Relaxed surfaces of CeGeO4 (I41/a)

Miller indices refer to the conventional cell with roughly a = 5.0 Å, c = 11.2 Å. A slab's termination, or an adsorbate's site, needn't be the most stable one. Unless it was free, the lattice is the bulk crystal's, which may come from another functional.

A (001) slab (4 Ce, 4 Ge and 16 O atoms), relaxed in r2SCAN:
24
Lattice="5.0746 0 0 0 5.0746 0 0 0 25.8126" pbc="T T F"
O 3.757 0.285 7.834
O 1.318 2.252 7.834
Ge 2.537 1.269 8.643
Ce 0 3.806 8.708
O 3.413 2.543 9.545
O 1.661 5.069 9.545
O 0.82 2.579 10.629
O 4.255 5.033 10.629
Ge 0 1.269 11.497
Ce 2.537 3.806 11.498
O 1.3 0.461 12.387
O 3.774 2.076 12.387
O 1.3 2.999 13.425
O 3.774 4.613 13.425
Ce 2.537 1.269 14.315
Ge 0 3.806 14.316
O 0.82 0.042 15.183
O 4.255 2.496 15.183
O 3.413 0.006 16.267
O 1.661 2.531 16.267
Ce 0 1.269 17.105
Ge 2.537 3.806 17.17
O 3.757 2.823 17.978
O 1.318 4.789 17.978

A (112) slab (8 Ce, 8 Ge and 32 O atoms), relaxed in r2SCAN:
48
Lattice="6.6685 0 0 0 7.1766 0 0 0 27.2305" pbc="T T F"
O 3.503 0.277 7.915
O 1.279 2.888 8.334
O 3.399 4.693 8.462
O 0.793 5.892 8.632
Ce 1.801 0.857 8.946
Ce 4.857 6.155 8.921
Ge 1.741 4.434 8.996
O 5.991 1.111 9.062
Ge 5.217 2.45 9.803
O 5.722 4.11 9.837
O 3.497 2.276 9.996
O 3.152 6.613 10.395
O 1.634 4.163 10.811
O 1.368 1.229 11.322
O 5.884 6.564 11.274
O 5.542 2.256 11.656
Ge 6.532 0.803 12.079
Ce 2.974 2.706 12.137
Ce 6.448 4.569 12.054
Ge 3.1 6.281 12.107
O 4.054 4.793 12.293
O 3.637 0.595 12.926
O 1.525 5.933 12.871
O 1.113 3.01 13.416
O 6.431 0.578 13.814
O 3.908 2.993 14.304
O 6.02 4.832 14.359
O 3.49 5.972 14.937
Ce 4.57 0.882 15.094
Ge 4.444 4.483 15.123
Ge 1.012 2.786 15.152
Ce 1.097 6.196 15.177
O 2.002 1.333 15.575
O 6.176 2.359 15.908
O 1.66 4.201 15.956
O 5.911 6.602 16.419
O 4.393 4.152 16.835
O 4.047 1.312 17.235
Ge 2.327 1.138 17.427
O 1.822 6.655 17.394
O 1.553 2.477 18.169
Ge 5.804 6.331 18.235
Ce 5.743 2.731 18.285
Ce 2.687 4.61 18.309
O 0.083 4.873 18.598
O 4.145 6.072 18.769
O 6.265 0.701 18.896
O 4.041 3.311 19.316

A (110) slab (6 Ce, 6 Ge and 24 O atoms), relaxed in r2SCAN:
36
Lattice="6.6685 0 0 -2.8067 6.049 0 0 0 25.242" pbc="T T F"
O 4.089 5.157 7.546
O -0.875 3.085 8.056
Ce 3.693 2.971 8.189
O 1.593 1.81 8.256
O 4.14 0.846 8.395
Ge 1.068 0.18 8.573
O 2.106 4.325 9.408
Ge 4.821 0.002 9.729
O -0.662 5.378 9.704
Ce 0.177 3.13 9.798
O -0.15 0.639 9.932
O 4.516 2.852 10.303
O 4.105 0.174 11.345
O 2.013 2.256 11.339
Ce 1.692 0.001 11.831
Ge 3.553 3.018 11.765
O -0.278 3.864 12.042
O 3.657 4.759 12.138
O 0.205 1.29 13.104
O 4.14 2.185 13.2
Ce 2.17 6.048 13.411
Ge 0.309 3.031 13.477
O 1.848 3.793 13.903
O -0.243 5.875 13.897
O -0.655 3.197 14.939
O 4.012 5.41 15.31
Ce 3.684 2.919 15.444
O 4.524 0.671 15.538
Ge -0.959 6.047 15.513
O 1.755 1.724 15.834
Ge 2.794 5.869 16.669
O -0.278 5.203 16.847
O 2.268 4.239 16.986
Ce 0.169 3.078 17.053
O 4.737 2.964 17.186
O -0.228 0.892 17.696

A (101) slab (6 Ce, 6 Ge and 24 O atoms), relaxed in r2SCAN:
36
Lattice="5.0746 0 0 -2.5373 6.1669 0 0 0 29.0261" pbc="T T F"
O 0.094 3.82 7.776
O 2.957 0.152 8.819
Ge 1 2.783 8.789
O 0.446 1.126 8.925
O 2.696 3.012 9.072
Ce -1.165 5.114 9.138
Ce 3.739 1.244 10.448
O 0.227 3.373 10.398
O 2.156 5.29 10.846
O -0.456 6.083 11.26
Ge 1.379 3.958 11.666
O 2.634 2.749 11.944
O -0.005 1.433 12.423
Ge 1.243 0.233 12.778
O 0.458 4.148 13.148
O 2.984 5.049 13.598
O 2.558 0.74 13.867
Ce 3.831 2.777 13.918
Ce 1.243 5.381 15.108
O -0.021 1.251 15.159
O 2.091 3.109 15.428
O -0.458 4.01 15.878
Ge 1.294 1.758 16.248
O 2.542 0.558 16.603
O 2.441 5.409 17.082
Ge -1.379 4.199 17.36
O 0.456 2.075 17.766
O 2.919 2.868 18.18
Ce 3.873 0.747 18.578
O -0.227 4.785 18.628
Ce 1.165 3.044 19.888
O 2.379 5.146 19.955
O 2.091 0.865 20.101
O -0.42 1.839 20.207
Ge -1 5.375 20.238
O -0.094 4.338 21.25
